Relaxed structures: I4mm Pb2ZrTiO6(110) [perovskite (100)] on I-42d MgGeAs2(001)

1 cell of Pb2ZrTiO6(110) on 1 of MgGeAs2(001), with [1-1-1] along [100]; the film is strained by +4.6% and +1.4% in the plane and −1.8% along its normal. The learned potential PET-MAD placed the film on the substrate, for up to three pairs of terminations. DFT then relaxed up to 6 Å on each side of the interface, with the rest of the substrate held and the rest of the film rigid, and the same atoms of each slab alone.

The strained slab of I4mm Pb2ZrTiO6(110) [perovskite (100)] alone (30 O, 10 Pb, 5 Ti and 5 Zr atoms), relaxed in r2SCAN+rVV10:
50
Lattice="5.9442 0 0 0 5.9442 0 0 0 32" pbc="T T F"
O 5.511 2.276 7.115
O 5.516 5.371 7.118
O 2.566 2.26 7.167
Zr 0.833 3.823 7.202
O 2.571 5.396 7.181
Ti 3.767 0.865 7.282
Pb 0.708 0.85 8.672
O 4.097 0.855 9.043
O 1.104 3.826 9.136
Pb 3.567 3.861 9.191
Zr 3.828 0.883 11.105
O 5.545 2.39 11.128
O 2.594 2.456 11.058
Ti 0.746 3.834 11.102
O 2.591 5.226 11.062
O 5.534 5.246 11.105
Pb 3.546 3.888 12.947
O 1.172 3.816 12.974
O 4.143 0.836 13.126
Pb 0.573 0.913 13.151
Ti 3.735 0.861 15.024
O 2.611 2.314 15.021
O 5.576 2.252 15.02
Zr 0.853 3.86 15.023
O 2.596 5.337 15.026
O 5.569 5.428 15.024
O 4.144 0.844 16.919
Pb 0.574 0.916 16.892
O 1.17 3.808 17.071
Pb 3.545 3.886 17.096
Zr 3.825 0.888 18.969
O 5.568 2.365 18.972
O 2.597 2.456 18.969
Ti 0.762 3.833 18.969
O 2.604 5.224 18.966
O 5.583 5.287 18.966
Pb 3.545 3.822 20.821
O 1.163 3.814 20.863
O 4.182 0.861 21.003
Pb 0.589 0.985 20.976
O 2.772 2.467 22.801
Ti 3.765 0.82 22.936
O 5.715 2.203 22.854
Zr 0.857 3.944 22.946
O 2.489 5.442 22.954
O 5.425 5.4 23.035
Pb 0.429 1.084 24.75
O 4.079 1.183 24.763
Pb 3.498 3.476 24.781
O 1.257 3.465 24.878

The interface (16 As, 8 Ge, 8 Mg, 30 O, 10 Pb, 5 Ti and 5 Zr atoms), relaxed in r2SCAN+rVV10:
82
Lattice="5.9442 0 0 0 5.9442 0 0 0 56" pbc="T T F"
As 3.683 4.065 7.48
Mg 5.734 3.307 8.823
Ge 3.319 5.505 9.189
As 4.549 1.358 10.263
As 1.437 4.604 10.372
Mg 2.975 2.927 11.701
Ge 0.002 0.025 11.774
As 1.339 1.486 13.129
As 4.605 4.458 13.129
Mg 2.972 0 14.513
Ge 0 2.972 14.513
As 4.458 1.633 15.897
As 1.486 4.311 15.897
Mg 0 0 17.281
Ge 2.972 2.972 17.281
As 1.633 1.486 18.665
As 4.311 4.458 18.665
Ge 2.972 0 20.049
Mg 0 2.972 20.049
As 4.458 1.339 21.432
As 1.486 4.605 21.432
Ge 0 0 22.816
Mg 2.972 2.972 22.816
As 1.381 1.475 24.174
As 4.586 4.457 24.218
Ge 0.018 2.926 25.547
Mg 3.01 0.069 25.651
As 4.446 1.74 27.046
As 1.258 4.519 26.954
Ge 3.514 3.789 27.98
Mg 5.427 5.691 28.68
As 1.524 3.045 29.088
O 5.592 5.811 30.636
Pb 4.753 2.42 30.933
Pb 2.019 5.296 30.85
O 2.484 2.249 30.975
O 1.006 4.024 32.616
O 3.962 3.95 32.628
Zr 5.22 5.513 32.698
O 3.985 1.167 32.833
Ti 2.114 2.458 32.761
O 0.941 1.069 32.951
O 2.577 2.603 34.662
Pb 4.917 2.556 34.657
O 5.484 5.407 34.778
Pb 1.919 5.497 34.84
O 0.992 0.935 36.681
O 3.971 0.997 36.681
Zr 2.213 2.543 36.684
O 3.956 4.019 36.687
O 0.985 4.111 36.684
Ti 5.095 5.488 36.684
Pb 1.934 5.543 38.552
O 5.504 5.471 38.58
O 2.53 2.491 38.731
Pb 4.905 2.568 38.756
O 0.984 1.047 40.632
O 3.957 1.139 40.629
Ti 2.123 2.516 40.629
O 3.964 3.907 40.626
O 0.999 3.969 40.626
Zr 5.185 5.515 40.629
O 2.532 2.498 42.525
Pb 4.906 2.57 42.497
Pb 1.933 5.54 42.701
O 5.503 5.463 42.676
O 3.922 0.956 44.536
Zr 2.22 2.534 44.55
O 3.935 4.046 44.532
Ti 5.074 5.491 44.548
O 0.985 0.935 44.57
O 0.992 4.112 44.591
Pb 1.954 5.506 46.459
O 5.443 5.491 46.512
O 2.471 2.502 46.607
Pb 5.025 2.53 46.984
Ti 2.136 2.514 48.367
Zr 5.158 5.499 48.443
O 0.94 1.105 48.489
O 3.886 1.089 48.53
O 0.944 3.915 48.484
O 3.886 3.95 48.516

The strained slab of I4mm Pb2ZrTiO6(110) [perovskite (100)] alone (30 O, 10 Pb, 5 Ti and 5 Zr atoms), relaxed in r2SCAN+rVV10:
50
Lattice="5.9442 0 0 0 5.9442 0 0 0 32" pbc="T T F"
O 5.574 5.846 7.134
O 2.466 2.163 7.24
Pb 4.76 2.248 7.248
Pb 1.874 5.814 7.237
O 0.872 3.87 9.035
O 3.794 3.891 8.966
O 4.077 1.141 9.148
Ti 2.156 2.543 9.059
Zr 5.171 5.344 9.056
O 1.14 0.902 9.204
Pb 4.915 2.345 11.036
O 2.558 2.47 10.996
O 5.483 5.514 11.132
Pb 1.925 5.556 11.177
O 0.984 0.929 13.028
O 3.963 0.991 13.028
Zr 2.205 2.537 13.031
O 3.948 4.013 13.034
O 0.978 4.105 13.031
Ti 5.087 5.482 13.031
Pb 1.926 5.537 14.899
O 5.497 5.465 14.927
O 2.523 2.485 15.078
Pb 4.897 2.562 15.104
O 0.976 1.041 16.979
O 3.95 1.133 16.976
Ti 2.115 2.51 16.976
O 3.956 3.901 16.973
O 0.991 3.963 16.974
Zr 5.177 5.509 16.976
Pb 4.898 2.564 18.845
O 2.525 2.492 18.872
Pb 1.925 5.534 19.049
O 5.495 5.457 19.024
O 0.977 0.929 20.918
O 3.914 0.95 20.883
Zr 2.213 2.528 20.897
O 3.927 4.04 20.879
O 0.984 4.106 20.938
Ti 5.067 5.485 20.895
Pb 1.946 5.5 22.807
O 5.436 5.485 22.859
O 2.464 2.496 22.954
Pb 5.017 2.524 23.332
Ti 2.128 2.508 24.714
O 0.932 1.099 24.836
O 0.936 3.909 24.831
Zr 5.151 5.493 24.791
O 3.878 1.083 24.877
O 3.879 3.944 24.863
